Relaxed crystal structures

Sm2InTe (Cmcm), relaxed in r2SCAN:
{"group": "Cmcm", "cell": {"a": 4.57, "b": 24.111, "c": 4.391}, "sites": [["Sm", "4c", 0, 0.0638, 0.25], ["Sm", "4c", 0, 0.3236, 0.25], ["In", "4c", 0, 0.4582, 0.25], ["Te", "4c", 0, 0.1922, 0.25]]}

Sm2InTe (P4/mmm), relaxed in r2SCAN:
{"group": "P4/mmm", "cell": {"a": 3.708, "c": 8.32}, "sites": [["Sm", "2h", 0.5, 0.5, 0.2589], ["In", "1a", 0, 0, 0], ["Te", "1b", 0, 0, 0.5]]}

Ag2FeI4 (I-42m), relaxed in r2SCAN:
{"group": "I-42m", "cell": {"a": 6.501, "c": 12.364}, "sites": [["Ag", "4d", 0, 0.5, 0.25], ["Fe", "2a", 0, 0, 0], ["I", "8i", 0.2415, 0.2415, 0.1152]]}

Ag2FeI4 (I-42m), relaxed in r2SCANh:
{"group": "I-42m", "cell": {"a": 6.507, "c": 12.407}, "sites": [["Ag", "4d", 0, 0.5, 0.25], ["Fe", "2a", 0, 0, 0], ["I", "8i", 0.2423, 0.2423, 0.1154]]}
